Relaxed structures: Cs2PdS2

Films of Cs2PdS2 with (100) faces were cut to different thicknesses. Each has the bulk's composition, and bare surfaces. Indices refer to the conventional cell of the ordered crystal (Cmc21). The in-plane lattice was held at the bulk's, and all atoms relaxed.

Cs2PdS2 (Cmc21), relaxed in r2SCAN+D3(BJ):
{"group": "Cmc2_1", "cell": {"a": 3.698, "b": 12.622, "c": 12.703}, "sites": [["Cs", "4a", 0, 0.0808, 0.0004], ["Cs", "4a", 0, 0.3318, 0.7976], ["Pd", "4a", 0, 0.3724, 0.1356], ["S", "4a", 0, 0.0584, 0.734], ["S", "4a", 0, 0.1958, 0.5371]]}

The (100) surface of Cs2PdS2 (Cmc21), 3.7 Å film, relaxed in r2SCAN:
20
Lattice="12.7122 0 0 0 12.8288 0 0 0 14.8465" pbc="T T F"
Cs 6.652 0.05 6.015
Cs 6.06 6.465 6.015
Cs 2.146 3.398 6.134
Cs 10.566 9.812 6.134
Pd 10.959 2.042 6.399
Pd 1.753 8.456 6.399
S 5.528 3.234 6.877
S 7.184 9.648 6.877
S 9.91 0.317 7.189
S 2.803 6.731 7.189
S 3.554 0.317 7.657
S 9.159 6.731 7.657
S 11.884 3.234 7.97
S 0.828 9.648 7.97
Pd 4.603 2.042 8.447
Pd 8.109 8.456 8.447
Cs 8.502 3.398 8.712
Cs 4.21 9.812 8.712
Cs 0.296 0.05 8.832
Cs 12.416 6.465 8.832

The (100) surface of Cs2PdS2 (Cmc21), 3.7 Å film, relaxed in PBEsol:
20
Lattice="12.4612 0 0 0 12.5763 0 0 0 14.8465" pbc="T T F"
Cs 6.447 0.083 6.026
Cs 6.015 6.371 6.026
Cs 1.964 3.343 6.123
Cs 10.498 9.631 6.123
Pd 10.608 1.956 6.466
Pd 1.853 8.244 6.466
S 5.269 3.253 6.892
S 7.192 9.541 6.892
S 9.593 0.229 7.268
S 2.869 6.517 7.268
S 3.362 0.229 7.578
S 9.099 6.517 7.578
S 11.5 3.253 7.954
S 0.961 9.541 7.954
Pd 4.378 1.956 8.381
Pd 8.084 8.244 8.381
Cs 8.194 3.343 8.724
Cs 4.267 9.631 8.724
Cs 0.216 0.083 8.82
Cs 12.245 6.371 8.82

The (100) surface of Cs2PdS2 (Cmc21), 3.7 Å film, relaxed in r2SCAN+D3(BJ):
20
Lattice="12.622 0 0 0 12.7038 0 0 0 14.8465" pbc="T T F"
Cs 6.565 0.059 5.973
Cs 6.057 6.411 5.973
Cs 2.073 3.355 6.095
Cs 10.549 9.707 6.095
Pd 10.823 2.022 6.411
Pd 1.799 8.374 6.411
S 5.44 3.228 6.877
S 7.182 9.579 6.877
S 9.794 0.289 7.21
S 2.828 6.641 7.21
S 3.483 0.289 7.637
S 9.139 6.641 7.637
S 11.751 3.228 7.97
S 0.871 9.579 7.97
Pd 4.512 2.022 8.435
Pd 8.11 8.374 8.435
Cs 8.384 3.355 8.752
Cs 4.238 9.707 8.752
Cs 0.254 0.059 8.873
Cs 12.368 6.411 8.873

The (100) surface of Cs2PdS2 (Cmc21), 5.5 Å film, relaxed in r2SCAN:
30
Lattice="12.7122 0 0 0 12.8288 0 0 0 16.6931" pbc="T T F"
Cs 5.406 6.39 5.858
Cs 7.306 12.804 5.858
S 5.343 2.815 6.215
Cs 1.907 3.874 6.216
S 7.37 9.229 6.215
Cs 10.806 10.289 6.216
S 4.07 1.079 6.251
S 8.642 7.494 6.251
Pd 10.872 1.474 6.991
Pd 1.84 7.888 6.991
S 9.661 0.005 8.347
Cs 1.222 0.12 8.347
Pd 4.727 1.954 8.347
S 12.031 3.071 8.347
Cs 8.373 3.537 8.347
S 3.051 6.42 8.347
Cs 11.49 6.534 8.347
Pd 7.985 8.368 8.347
S 0.681 9.486 8.347
Cs 4.339 9.952 8.347
Pd 10.872 1.474 9.702
Pd 1.84 7.888 9.702
S 4.07 1.079 10.442
S 8.642 7.494 10.442
S 5.343 2.815 10.478
Cs 1.907 3.874 10.477
S 7.37 9.229 10.478
Cs 10.806 10.289 10.477
Cs 5.406 6.39 10.835
Cs 7.306 12.804 10.835

The (100) surface of Cs2PdS2 (Cmc21), 5.5 Å film, relaxed in PBEsol:
30
Lattice="12.4612 0 0 0 12.5763 0 0 0 16.6931" pbc="T T F"
Cs 5.292 6.281 5.891
Cs 7.169 12.57 5.891
S 5.255 2.792 6.246
Cs 1.864 3.793 6.246
S 7.206 9.08 6.246
Cs 10.597 10.081 6.246
S 3.985 1.053 6.28
S 8.476 7.342 6.28
Pd 10.669 1.429 6.998
Pd 1.793 7.717 6.998
Cs 1.218 0.107 8.347
Pd 4.641 1.932 8.347
S 11.803 2.995 8.347
Cs 8.21 3.447 8.347
S 2.989 6.276 8.347
Cs 11.243 6.395 8.347
Pd 7.821 8.22 8.347
S 0.658 9.283 8.347
Cs 4.251 9.735 8.347
S 9.472 12.564 8.347
Pd 10.669 1.429 9.695
Pd 1.793 7.717 9.695
S 3.985 1.053 10.413
S 5.255 2.792 10.447
Cs 1.864 3.793 10.447
S 8.476 7.342 10.413
S 7.206 9.08 10.447
Cs 10.597 10.081 10.447
Cs 5.292 6.281 10.802
Cs 7.169 12.57 10.802

The (100) surface of Cs2PdS2 (Cmc21), 5.5 Å film, relaxed in r2SCAN+D3(BJ):
30
Lattice="12.622 0 0 0 12.7038 0 0 0 16.6931" pbc="T T F"
Cs 5.348 6.335 5.84
Cs 7.274 12.686 5.84
S 5.288 2.786 6.219
Cs 1.866 3.828 6.202
S 7.334 9.137 6.219
Cs 10.756 10.18 6.202
S 4.031 1.038 6.253
S 8.591 7.389 6.253
Pd 10.769 1.464 6.989
Pd 1.853 7.816 6.989
Cs 1.202 0.131 8.347
Pd 4.682 1.918 8.347
S 11.918 3.063 8.347
Cs 8.287 3.573 8.347
S 3.033 6.329 8.347
Cs 11.42 6.483 8.347
Pd 7.94 8.27 8.347
S 0.704 9.415 8.347
Cs 4.335 9.924 8.347
S 9.589 12.68 8.347
Pd 10.769 1.464 9.704
Pd 1.853 7.816 9.704
S 4.031 1.038 10.44
S 8.591 7.389 10.44
S 5.288 2.786 10.474
Cs 1.866 3.828 10.491
S 7.334 9.137 10.474
Cs 10.756 10.18 10.491
Cs 5.348 6.335 10.853
Cs 7.274 12.686 10.853

The (100) surface of Cs2PdS2 (Cmc21), 7.4 Å film, relaxed in r2SCAN:
40
Lattice="12.7122 0 0 0 12.8288 0 0 0 18.5396" pbc="T T F"
Cs 1.986 3.844 6.131
Cs 5.38 6.405 6.142
Cs 10.727 10.258 6.131
Cs 7.332 12.819 6.142
S 4.097 1.05 6.449
S 8.615 7.465 6.449
S 5.319 2.745 6.561
S 7.393 9.159 6.561
Pd 10.899 1.656 7.019
Pd 1.813 8.071 7.019
Cs 1.083 0.045 7.852
Cs 11.629 6.46 7.852
Cs 8.413 3.812 8.122
Cs 4.299 10.227 8.122
S 12.144 3.141 8.196
S 0.568 9.555 8.196
S 9.964 0.095 8.327
S 2.748 6.509 8.327
Pd 4.701 1.702 8.687
Pd 8.012 8.116 8.687
Pd 11.057 1.702 9.852
Pd 1.655 8.116 9.852
S 3.608 0.095 10.213
S 9.104 6.509 10.213
S 5.788 3.141 10.343
S 6.924 9.555 10.343
Cs 2.057 3.812 10.418
Cs 10.655 10.227 10.418
Cs 7.439 0.045 10.688
Cs 5.273 6.46 10.688
Pd 4.543 1.656 11.52
Pd 8.169 8.071 11.52
S 11.676 2.745 11.979
S 1.037 9.159 11.979
S 10.453 1.05 12.091
S 2.259 7.465 12.091
Cs 8.342 3.844 12.409
Cs 11.736 6.405 12.398
Cs 4.371 10.258 12.409
Cs 0.976 12.819 12.398

The (100) surface of Cs2PdS2 (Cmc21), 7.4 Å film, relaxed in PBEsol:
40
Lattice="12.4612 0 0 0 12.5763 0 0 0 18.5396" pbc="T T F"
Cs 7.21 0.028 6.168
Cs 1.942 3.772 6.178
Cs 5.251 6.316 6.168
Cs 10.519 10.06 6.178
S 4.014 1.027 6.467
S 8.448 7.315 6.467
S 5.229 2.721 6.604
S 7.232 9.009 6.604
Pd 10.678 1.615 7.062
Pd 1.783 7.903 7.062
Cs 1.072 0.033 7.843
Cs 11.389 6.322 7.843
Cs 8.24 3.729 8.129
Cs 4.222 10.018 8.129
S 11.929 3.075 8.227
S 0.532 9.363 8.227
S 9.761 0.066 8.369
S 2.701 6.355 8.369
Pd 4.612 1.658 8.674
Pd 7.849 7.946 8.674
Pd 10.843 1.658 9.866
Pd 1.618 7.946 9.866
S 3.53 0.066 10.171
S 8.931 6.355 10.171
S 5.698 3.075 10.312
S 6.763 9.363 10.312
Cs 2.009 3.729 10.411
Cs 10.452 10.018 10.411
Cs 7.303 0.033 10.697
Cs 5.158 6.322 10.697
Pd 4.448 1.615 11.478
Pd 8.014 7.903 11.478
S 11.46 2.721 11.936
S 1.002 9.009 11.936
S 10.244 1.027 12.073
S 2.217 7.315 12.073
Cs 0.979 0.028 12.371
Cs 8.172 3.772 12.361
Cs 11.482 6.316 12.371
Cs 4.289 10.06 12.361

The (100) surface of Cs2PdS2 (Cmc21), 7.4 Å film, relaxed in r2SCAN+D3(BJ):
40
Lattice="12.622 0 0 0 12.7038 0 0 0 18.5396" pbc="T T F"
Cs 1.952 3.81 6.12
Cs 5.34 6.33 6.134
Cs 10.67 10.162 6.12
Cs 7.282 12.682 6.134
S 4.059 1.023 6.448
S 8.563 7.374 6.448
S 5.277 2.719 6.558
S 7.345 9.071 6.558
Pd 10.815 1.65 7.014
Pd 1.807 8.002 7.014
Cs 1.076 0.051 7.86
Cs 11.546 6.403 7.86
Cs 8.343 3.788 8.11
Cs 4.279 10.14 8.11
S 12.057 3.12 8.213
S 0.565 9.472 8.213
S 9.887 0.085 8.324
S 2.735 6.437 8.324
Pd 4.661 1.68 8.685
Pd 7.961 8.032 8.685
Pd 10.972 1.68 9.854
Pd 1.65 8.032 9.854
S 3.576 0.085 10.216
S 9.046 6.437 10.216
S 5.746 3.12 10.327
S 6.876 9.472 10.327
Cs 2.032 3.788 10.429
Cs 10.59 10.14 10.429
Cs 7.387 0.051 10.68
Cs 5.235 6.403 10.68
Pd 4.504 1.65 11.525
Pd 8.118 8.002 11.525
S 11.588 2.719 11.981
S 1.034 9.071 11.981
S 10.37 1.023 12.092
S 2.252 7.374 12.092
Cs 8.263 3.81 12.42
Cs 11.651 6.33 12.406
Cs 4.359 10.162 12.42
Cs 0.971 12.682 12.406
